Relaxed surfaces of Ba4Bi2Te (I-42d)

Miller indices refer to the conventional cell with roughly a = 10.5 Å, c = 10.5 Å. A slab's termination, or an adsorbate's site, needn't be the most stable one. Unless it was free, the lattice is the bulk crystal's, which may come from another functional.

A (100) slab (16 Ba, 8 Bi and 4 Te atoms), relaxed in r2SCAN+rVV10:
28
Lattice="10.5598 0 0 0 10.5149 0 0 0 26.3598" pbc="T T F"
Te 4.898 2.773 7.958
Ba 1.741 3.594 8.671
Ba 4.017 10.042 8.668
Bi 2.581 6.87 9.385
Ba 5.867 5.775 9.575
Ba 9.831 7.285 10.024
Bi 6.849 9.157 10.45
Bi 9.185 3.978 10.488
Ba 6.099 2.087 11.052
Ba 9.73 0.693 11.603
Bi 2.612 1.337 11.647
Ba 3.357 8.525 12.413
Ba 1.87 4.717 12.469
Te 5.283 5.235 13.019
Te 0.003 7.909 13.34
Ba 8.637 4.618 13.947
Ba 7.15 8.426 13.891
Bi 7.892 1.292 14.713
Ba 4.45 1.936 14.757
Ba 0.819 0.542 15.308
Bi 1.569 3.987 15.91
Bi 3.905 9.166 15.871
Ba 4.551 5.859 16.336
Ba 0.587 7.368 16.784
Bi 7.861 6.274 16.975
Ba 9.297 3.102 17.692
Ba 7.021 9.55 17.689
Te 10.178 10.371 18.402

A (100) slab (16 Ba, 8 Bi and 4 Te atoms), relaxed in r2SCAN+rVV10 with the first 11 atoms held:
28
Lattice="10.5598 0 0 0 10.5149 0 0 0 25.8391" pbc="T T F"
Te 0 0 11.301
Te 5.28 2.629 11.301
Ba 1.879 3.22 12.07
Ba 3.401 9.923 12.07
Bi 2.64 6.572 12.659
Ba 6.049 5.849 13.18
Ba 9.791 7.295 13.18
Bi 9.202 3.943 13.941
Bi 6.638 9.201 13.941
Ba 9.791 0.592 14.702
Ba 6.049 2.037 14.702
Ba 0.747 0.602 8.095
Ba 4.532 2.027 8.095
Bi 1.643 3.809 8.549
Bi 3.637 9.335 8.549
Ba 4.525 6.07 9.466
Ba 0.755 7.074 9.466
Bi 7.92 6.572 10
Ba 8.687 3.334 10.625
Ba 7.153 9.809 10.625
Bi 2.64 1.314 14.915
Ba 1.992 4.573 15.828
Ba 3.288 8.571 15.828
Te 5.223 5.733 16.604
Te 0.057 7.41 16.604
Ba 8.354 4.565 17.261
Ba 7.485 8.579 17.261
Bi 7.92 1.314 17.573

A (112) slab (24 Ba, 12 Bi and 6 Te atoms), relaxed in r2SCAN+rVV10 with the first 18 atoms held:
42
Lattice="9.1321 0 0 0 14.9337 0 0 0 28.3548" pbc="T T F"
Ba 7.369 1.872 11.857
Ba 2.803 9.328 11.857
Ba 1.233 4.518 12.199
Ba 5.799 6.682 12.199
Ba 4.087 13.072 12.761
Ba 8.653 13.062 12.761
Bi 1.607 0.906 13.346
Bi 6.173 10.294 13.346
Ba 4.294 2.949 14.354
Bi 7.655 4.64 14.389
Bi 3.089 6.56 14.389
Ba 8.861 8.252 14.354
Te 6.157 0 14.942
Te 1.591 11.2 14.942
Ba 8.909 1.861 16.156
Ba 4.343 9.339 16.156
Ba 7.338 11.985 16.498
Ba 2.772 14.149 16.498
Ba 4.043 11.548 8.11
Ba 8.609 14.586 8.11
Ba 7.07 5.455 8.68
Ba 2.504 5.745 8.68
Bi 0.286 2.933 8.878
Bi 4.853 8.267 8.878
Bi 1.419 12.329 9.943
Bi 5.985 13.805 9.943
Ba 2.908 0.895 10.103
Ba 7.474 10.305 10.103
Te 4.66 3.832 10.583
Te 0.094 7.368 10.583
Ba 5.664 5.518 17.432
Ba 1.098 5.682 17.432
Bi 3.249 2.689 17.619
Bi 7.815 8.511 17.619
Bi 4.577 12.184 18.627
Bi 0.011 13.95 18.627
Ba 5.988 0.58 18.738
Ba 1.422 10.62 18.738
Te 7.9 3.532 19.117
Te 3.334 7.668 19.117
Ba 1.297 1.687 20.158
Ba 5.863 9.514 20.158

A (211) slab (24 Ba, 12 Bi and 6 Te atoms), relaxed in r2SCAN+rVV10 with the first 16 atoms held:
42
Lattice="9.1321 0 0 -0.0517 14.902 0 0 0 28.6856" pbc="T T F"
Ba 1.863 5.497 12.17
Ba 6.38 7.601 12.208
Ba 3.558 13.973 12.832
Ba 8.124 13.968 12.823
Te 1.539 1.892 13.35
Bi 6.095 11.179 13.334
Ba 3.385 9.222 14.327
Ba 7.92 3.875 14.353
Bi 4.551 5.647 14.442
Te 0 7.483 14.427
Bi 6.09 0.964 14.934
Bi 1.529 12.141 14.997
Ba 3.402 2.861 16.196
Ba 7.951 10.306 16.199
Ba 0.327 0.16 16.516
Ba 4.889 12.958 16.478
Ba 3.661 0.499 8.147
Ba 5.145 6.258 8.724
Ba 0.602 6.572 8.675
Bi 2.797 3.725 8.939
Te 7.333 8.976 9.014
Ba 4.892 11.255 10.003
Bi 1.634 13.373 10.006
Ba 0.131 1.74 10.061
Te 6.069 14.817 10.243
Bi 3.031 8.324 10.61
Bi 7.63 4.711 10.771
Ba 0.346 10.433 11.402
Ba 4.873 2.825 11.801
Ba 6.551 6.629 17.043
Ba 2.133 6.64 17.452
Te 4.453 9.499 17.659
Bi 0.026 3.7 17.869
Ba 6.361 1.507 18.57
Ba 1.623 11.538 18.652
Te 3.086 14.883 18.666
Bi 7.623 13.109 18.79
Bi 8.902 8.463 19.302
Bi 4.669 4.635 19.352
Ba 6.371 10.411 20.249
Ba 2.182 2.638 20.286
Ba 7.77 5.496 20.505

A (213) slab (32 Ba, 16 Bi and 8 Te atoms), relaxed in r2SCAN+rVV10 with the first 27 atoms held:
56
Lattice="9.1321 0 0 -3.0268 22.8094 0 0 0 28.6305" pbc="T T F"
Ba 2.755 17.757 12.128
Te 4.618 20.763 12.149
Ba 5.83 3.677 12.287
Ba 2.547 7.514 12.471
Ba 7.113 7.524 12.469
Bi 4.633 10.353 12.521
Bi 6.116 16.102 12.481
Bi 1.55 14.216 12.843
Ba 8.826 1.143 13.121
Ba 7.321 12.549 13.127
Ba 1.233 21.827 13.529
Bi 0.067 4.906 13.567
Ba -1.763 19.164 13.692
Te 0.052 9.764 14.26
Ba 2.755 3.09 14.942
Te 4.618 6.097 14.964
Ba 2.803 11.82 15.102
Bi 6.116 1.436 15.295
Ba -0.479 15.657 15.285
Ba 4.087 15.668 15.283
Bi 1.607 18.496 15.336
Bi -1.477 22.359 15.657
Ba 5.799 9.286 15.936
Ba 4.294 20.692 15.942
Ba 1.233 7.161 16.343
Bi 6.173 13.049 16.381
Ba 7.369 4.498 16.507
Ba 7.139 5.172 8.297
Ba 5.965 9.441 9.332
Te -1.671 12.626 9.523
Bi 7.908 2.024 9.632
Bi -0.019 7.793 9.621
Ba -2.082 22.002 9.918
Ba 2.501 22.31 9.857
Bi 4.592 6.164 10.114
Ba 1.448 4.368 10.328
Ba -0.525 15.835 10.337
Bi 0.26 19.559 10.561
Ba 1.016 10.877 10.931
Ba 4.406 13.612 10.92
Te 3.088 1.477 11.459
Te 6.227 17.888 16.874
Te 1.806 14.322 17.74
Ba -0.171 11.13 17.81
Ba -0.282 19.974 17.782
Bi 2.992 9.576 18.031
Ba 8.406 1.029 18.228
Ba 4.153 1.218 18.243
Bi 1.64 3.902 18.161
Bi 7.6 7.833 18.43
Ba 3.218 17.746 18.518
Ba 4.421 6.278 18.733
Ba 4.277 12.461 19.058
Bi 2.856 21.095 19.086
Te 6.296 3.456 19.697
Ba -0.301 5.45 20.42

A (001) slab (32 Ba, 16 Bi and 8 Te atoms), relaxed in r2SCAN+rVV10 with the first 18 atoms held:
56
Lattice="10.5598 0 0 0 21.1195 0 0 0 26.3149" pbc="T T F"
Bi 1.358 2.64 11.843
Bi 9.202 7.92 11.843
Bi 1.358 13.2 11.843
Bi 9.202 18.48 11.843
Ba 8.681 4.511 12.566
Ba 1.879 6.049 12.566
Ba 8.681 15.071 12.566
Ba 1.879 16.608 12.566
Te 5.28 5.28 13.157
Te 5.28 15.84 13.157
Ba 4.511 1.879 13.749
Ba 6.049 8.681 13.749
Ba 4.511 12.438 13.749
Ba 6.049 19.241 13.749
Bi 7.92 1.358 14.472
Bi 2.64 9.202 14.472
Bi 7.92 11.918 14.472
Bi 2.64 19.761 14.472
Te 0 0 8.178
Ba 0.48 3.234 8.565
Ba 10.08 17.886 8.565
Ba 9.867 7.025 8.658
Ba 0.693 14.094 8.658
Bi 2.585 6.409 9.142
Bi 7.975 14.71 9.142
Bi 7.812 4.312 9.151
Bi 2.747 16.808 9.151
Ba 4.544 3.325 9.949
Ba 6.016 17.794 9.949
Ba 5.865 7.153 10.023
Ba 4.695 13.967 10.023
Te 5.28 0 10.719
Te 5.28 10.56 10.785
Ba 8.621 0.722 10.988
Ba 1.939 20.398 10.988
Ba 1.992 9.726 11.126
Ba 8.568 11.393 11.126
Ba 9.747 8.562 15.168
Ba 0.813 12.557 15.168
Ba 0.733 1.925 15.355
Ba 9.826 19.195 15.355
Te 0.024 5.332 15.57
Te 10.535 15.787 15.57
Ba 7.234 4.522 16.344
Ba 3.41 5.844 16.308
Ba 7.15 15.276 16.308
Ba 3.325 16.598 16.344
Bi 4.35 2.721 17.186
Bi 6.415 7.981 17.172
Bi 4.145 13.138 17.172
Bi 6.21 18.399 17.186
Ba 3.498 9.835 17.65
Ba 7.062 11.284 17.65
Ba 7.281 0.474 17.762
Ba 3.279 20.646 17.762
Te 0 0 18.135

A (321) slab (32 Ba, 16 Bi and 8 Te atoms), relaxed in r2SCAN+rVV10 with the first 27 atoms held:
56
Lattice="9.1321 0 0 -3.1303 22.7539 0 0 0 28.6956" pbc="T T F"
Bi 3.011 6.526 12.142
Ba 4.841 9.494 12.122
Ba 4.924 0.826 12.332
Bi 1.472 11.216 12.546
Bi 3.016 16.858 12.505
Ba 0.479 19.697 12.541
Ba 5.045 19.694 12.531
Te 6.054 13.022 12.878
Ba 1.863 3.378 13.107
Ba 0.306 14.749 13.109
Ba 6.38 5.436 13.543
Te -1.591 22.369 13.583
Ba 0.323 8.149 13.74
Bi -1.55 17.488 14.319
Ba 7.92 1.372 14.943
Bi 2.96 21.158 14.963
Ba 4.872 15.459 15.153
Bi 6.095 8.737 15.326
Bi 4.551 3.095 15.367
Ba -1.008 11.572 15.352
Ba 3.558 11.576 15.362
Te 0 4.901 15.699
Ba 3.385 6.627 15.93
Ba 1.811 18.01 15.928
Te 1.488 14.247 16.405
Ba 6.329 20.069 16.364
Ba 3.402 0.027 16.562
Ba 0.499 22.072 8.258
Ba 1.535 17.706 9.339
Bi 0.06 14.611 9.46
Bi 2.806 2.337 9.632
Bi -1.503 19.629 9.644
Ba 5.128 4.888 9.871
Ba 0.612 5.246 9.903
Te 2.977 21.042 10.145
Ba 0.134 0.156 10.372
Ba -0.992 11.513 10.364
Te 7.388 7.748 10.616
Ba 3.148 13.655 10.807
Ba 6.586 16.463 10.91
Bi 7.624 2.992 11.501
Bi 1.474 9.382 17.024
Ba 8.004 7.328 17.754
Bi 5.906 12.945 17.761
Ba -1.402 16.088 17.815
Bi 0.017 0.627 18.117
Bi 4.57 17.682 18.154
Ba 6.565 3.161 18.348
Ba 2.374 3.392 18.363
Te -0.018 19.465 18.419
Ba 4.541 9.615 18.556
Ba 3.202 21.053 18.749
Te 4.95 6.183 19.045
Ba 3.403 14.692 19.108
Bi 4.433 1.038 19.858
Ba -1.262 21.83 20.465

A (301) slab (32 Ba, 16 Bi and 8 Te atoms), relaxed in r2SCAN+rVV10 with the first 24 atoms held:
56
Lattice="10.5598 0 0 5.2799 16.6326 0 0 0 28.2345" pbc="T T F"
Ba 6.049 4.95 11.538
Ba 8.681 13.269 11.531
Bi 9.202 2.901 11.655
Ba 6.049 0.852 11.772
Ba 3.401 9.166 11.779
Bi 2.64 0.001 12.036
Ba 9.791 6.321 11.997
Te 5.28 12.464 12.072
Ba 12.438 12.781 12.989
Bi 6.638 7.887 13.324
Ba 1.879 2.993 13.659
Te 5.28 3.309 14.576
Bi 13.2 15.772 14.612
Ba 9.791 9.452 14.651
Ba 3.401 6.607 14.869
Ba 6.049 14.921 14.876
Bi 9.202 12.872 14.993
Ba 8.681 2.504 15.117
Ba 6.049 10.823 15.11
Ba 9.791 16.292 15.335
Te 10.56 5.802 15.41
Bi 13.2 9.972 15.374
Ba 7.159 6.119 16.327
Bi 1.358 1.225 16.662
Te 0.221 0.222 7.97
Ba 4.846 6.265 7.996
Bi 8.048 12.512 8.155
Ba 8.35 2.791 8.295
Bi 3.707 9.613 8.272
Ba 11.313 11.755 8.359
Ba 8.893 15.851 8.361
Ba 4.751 13.078 8.511
Ba 11.385 7.659 8.701
Te 5.028 2.682 8.778
Bi 8.16 6.322 8.754
Ba 1.771 2.669 9.778
Ba 7.159 9.594 9.898
Bi 12.029 14.632 9.957
Bi 2.628 5.798 11.178
Ba 15.1 16.065 11.231
Te 10.525 9.938 11.274
Ba 12.403 12.952 17.017
Ba 4.699 2.782 17.944
Bi 7.714 8.96 18.077
Te 5.362 13.47 18.067
Ba 13.79 16.564 18.116
Ba 11.269 4.194 18.278
Ba 11.255 8.335 18.263
Bi 3.716 6.134 18.495
Ba 8.817 12.167 18.565
Bi 7.979 3.423 18.725
Ba 4.288 9.917 18.731
Te 10.468 15.807 18.701
Ba 7.275 15.935 19.308
Bi 11.847 11.189 19.865
Ba 6.696 6.312 20.162

A (312) slab (32 Ba, 16 Bi and 8 Te atoms), relaxed in r2SCAN+rVV10 with the first 27 atoms held:
56
Lattice="9.1321 0 0 2.975 22.7747 0 0 0 28.7089" pbc="T T F"
Ba 9.49 13.132 12.132
Bi 7.634 16.125 12.238
Ba 9.455 21.872 12.353
Ba 0.583 2.882 12.585
Ba 5.149 2.875 12.576
Te 7.645 5.749 12.56
Te 6.105 11.443 12.56
Bi 1.524 9.643 12.922
Ba 4.893 7.886 13.169
Ba 6.38 19.281 13.177
Ba 10.995 17.207 13.538
Bi 3.12 0.232 13.606
Ba 4.924 14.551 13.766
Bi 3.063 5.138 14.291
Ba 3.385 21.273 14.951
Bi 7.686 1.492 15.056
Ba 9.507 7.239 15.171
Ba 3.61 11.023 15.403
Ba 8.176 11.016 15.395
Te 10.671 13.891 15.378
Te 9.132 19.585 15.378
Bi 4.551 17.785 15.741
Ba 6.432 4.648 15.996
Ba 7.92 16.028 15.988
Ba 1.914 2.574 16.356
Bi 6.147 8.374 16.425
Ba 7.951 22.692 16.585
Ba 5.124 0.562 8.393
Ba 6.23 4.876 9.418
Bi 4.808 7.966 9.532
Te 3.19 3.082 9.688
Te 7.364 20.27 9.694
Ba 9.752 17.552 9.882
Ba 5.153 17.258 9.997
Bi 7.685 1.642 10.069
Ba 3.625 11.15 10.361
Ba 4.601 22.436 10.42
Bi 2.877 14.791 10.584
Ba 2.104 6.31 11.022
Ba 7.794 9.01 10.963
Bi 2.99 19.643 11.452
Bi 6.043 13.231 16.905
Ba 3.331 6.636 17.842
Bi 1.38 9.729 17.84
Ba 3.46 15.291 17.856
Te 9.272 4.996 18.04
Te 4.585 22.112 18.152
Ba 11.207 19.379 18.265
Ba 7.024 19.128 18.425
Bi 4.637 3.254 18.545
Ba 8.995 13.071 18.675
Ba 7.836 1.657 18.799
Ba 8.017 7.922 19.126
Bi 9.476 16.494 19.064
Bi 9.076 21.586 19.769
Ba 3.561 0.772 20.516

A (310) slab (32 Ba, 16 Bi and 8 Te atoms), relaxed in r2SCAN+rVV10 with the first 24 atoms held:
56
Lattice="10.5149 0 0 -5.2575 16.6964 0 0 0 28.2968" pbc="T T F"
Te 5.257 13.357 11.595
Ba -0.592 8.484 11.951
Bi 3.943 4.604 12.811
Bi 6.572 8.802 12.859
Ba 2.037 14.896 12.919
Ba 0.592 3.695 13.129
Ba -2.037 12.034 13.134
Te 7.886 1.67 13.265
Ba 3.22 8.002 13.395
Ba -4.666 16.341 13.4
Ba 7.295 5.139 13.611
Bi 1.314 11.234 13.67
Bi -1.314 15.432 13.718
Ba 4.666 11.552 14.579
Te 0 6.679 14.934
Ba 4.666 1.805 15.29
Bi 1.314 2.123 16.199
Bi 3.943 14.621 16.15
Ba 7.295 8.218 16.258
Ba 3.22 5.355 16.473
Ba 0.592 13.713 16.469
Te -2.629 11.688 16.604
Ba 8.478 1.323 16.734
Ba 0.592 9.662 16.739
Ba -0.138 8.17 8.089
Te 5.354 3.472 8.485
Ba 4.701 15.179 8.808
Bi -1.403 11.053 9.395
Ba 2.238 4.4 9.507
Bi 1.496 15.494 9.513
Te 2.899 8.409 9.648
Ba 8.351 2.224 9.756
Ba 5.85 10.432 10.023
Bi 1.233 1.046 10.147
Ba 5.879 6.28 10.137
Ba -1.818 14.648 10.101
Bi -1.099 5.571 10.17
Ba 1.834 11.855 10.264
Ba 4.672 1.492 11.215
Bi 6.605 4.581 16.927
Ba -3.222 15.195 17.016
Bi 3.958 8.737 17.111
Te -0.041 16.624 18.152
Ba -0.587 4.892 18.338
Ba 4.768 11.968 18.533
Bi -1.522 8.2 19.402
Ba 5.814 6.858 19.54
Bi 1.491 11.963 19.459
Ba 1.614 1.358 19.849
Ba 5.684 2.762 19.77
Te 2.851 5.023 19.98
Ba 2.994 15.324 19.986
Ba -1.818 11.764 20.054
Bi 8.895 2.113 20.213
Ba 1.74 8.516 20.28
Bi -4.081 14.503 20.269

A (103) slab (64 Ba, 32 Bi and 16 Te atoms), relaxed in r2SCAN+rVV10 with the first 50 atoms held:
112
Lattice="17.5046 0 0 -6.3702 20.1359 0 0 0 29.1061" pbc="T T F"
Te 10.304 3.26 12.474
Bi 5.565 4.529 12.462
Ba -2.141 8.428 12.502
Te 7.119 13.328 12.474
Bi 2.379 14.597 12.462
Ba -5.326 18.496 12.502
Ba 12.204 0.293 12.793
Ba 1.854 5.318 12.796
Ba 9.019 10.361 12.793
Ba -1.331 15.386 12.796
Bi 11.905 7.88 12.89
Bi 8.72 17.948 12.89
Ba 7.281 1.497 12.984
Ba 16.024 1.502 12.986
Ba 4.096 11.565 12.984
Ba 12.839 11.57 12.986
Te 15.872 5.021 13.306
Ba 8.76 6.339 13.278
Bi 1.514 8.786 13.318
Te 12.686 15.089 13.306
Ba 5.575 16.407 13.278
Bi -1.671 18.854 13.318
Ba 3.417 1.887 14.168
Ba 0.232 11.955 14.168
Bi 6.308 8.958 14.553
Bi 3.123 19.026 14.553
Ba 12.74 4.837 14.939
Ba 9.555 14.905 14.939
Te 0.749 0.237 15.8
Bi 13.514 1.506 15.788
Ba 5.808 5.405 15.828
Te -2.436 10.305 15.8
Bi 10.329 11.574 15.788
Ba 2.623 15.473 15.828
Ba 9.804 2.295 16.122
Ba -0.537 7.338 16.12
Ba 6.618 12.363 16.122
Ba -3.722 17.406 16.12
Bi 2.35 4.857 16.216
Bi -0.835 14.925 16.216
Ba 3.284 8.547 16.313
Ba 12.045 8.542 16.31
Ba 0.098 18.615 16.313
Ba 8.86 18.61 16.31
Te 6.316 1.998 16.632
Ba -0.795 3.316 16.604
Bi 9.464 5.763 16.644
Te 3.131 12.066 16.632
Ba -3.98 13.384 16.604
Bi 6.278 15.831 16.644
Bi 7.748 14.89 8.092
Ba -3.233 10.698 8.469
Ba -0.174 0.627 8.563
Ba 7.502 11.559 8.96
Ba 10.615 1.021 9.127
Bi 14.828 7.433 9.136
Bi 11.877 17.657 9.169
Ba 8.104 18.083 9.347
Bi 7.106 1.152 9.426
Te 2.363 6.133 9.379
Te -0.814 16.191 9.388
Bi 3.888 11.093 9.504
Ba 4.156 3.305 9.6
Ba 11.34 8.404 9.587
Ba 1.06 13.368 9.616
Ba -0.698 4.647 9.659
Ba 4.893 14.584 9.729
Ba -3.915 14.731 9.725
Bi 14.192 1.791 9.788
Bi 11.227 11.778 9.826
Ba -2.254 19.191 9.833
Ba 0.974 9.183 9.885
Ba 8.016 4.424 10.029
Te 8.066 7.913 10.072
Te 4.761 18.126 10.222
Ba 9.743 14.898 10.78
Ba 13.109 4.912 11.01
Bi -1.62 11.892 11.143
Bi 1.523 1.893 11.191
Ba 4.834 7.947 11.313
Ba 1.589 17.898 11.449
Ba 5.016 18.974 17.653
Ba 8.11 8.996 17.805
Bi 14.28 5.831 17.937
Bi 11.105 16.017 17.947
Ba 3.063 1.73 18.1
Ba 0.088 11.853 18.326
Te 2.301 17.348 18.887
Te 5.468 7.089 19.029
Ba 7.517 4.264 19.07
Ba 13.74 2.126 19.24
Bi 0.654 8.431 19.27
Ba 10.599 12.213 19.253
Bi -2.385 18.708 19.332
Ba -2.963 9.528 19.392
Ba 4.235 14.386 19.392
Ba 11.328 19.497 19.442
Ba 2.507 5.609 19.519
Ba 11.299 5.576 19.516
Ba 8.077 15.586 19.484
Bi 7.063 12.114 19.601
Bi 10.153 2.105 19.679
Te 11.174 8.903 19.716
Te 7.967 18.998 19.727
Ba -0.409 15.391 19.757
Bi -3.213 12.878 19.939
Bi 0.167 2.811 19.96
Ba 0.97 20.122 19.973
Ba 3.857 10.416 20.125
Ba -1.215 5.817 20.623
Ba -4.282 15.93 20.563
Bi 1.727 12.975 21.014
